Relaxed surfaces of Pd3Be2Li2 (I4/mmm)

Miller indices refer to the conventional cell with roughly a = 2.8 Å, c = 22.5 Å. A slab's termination, or an adsorbate's site, needn't be the most stable one. Unless it was free, the lattice is the bulk crystal's, which may come from another functional.

A (001) slab (2 Be, 2 Li and 3 Pd atoms), relaxed in r2SCAN:
7
Lattice="2.8084 0 0 0 2.8084 0 0 0 23.2605" pbc="T T F"
Li 0 0 7.168
Pd 1.404 1.404 8.828
Be 0 0 10.159
Pd 1.404 1.404 11.63
Be 0 0 13.101
Pd 1.404 1.404 14.433
Li 0 0 16.092
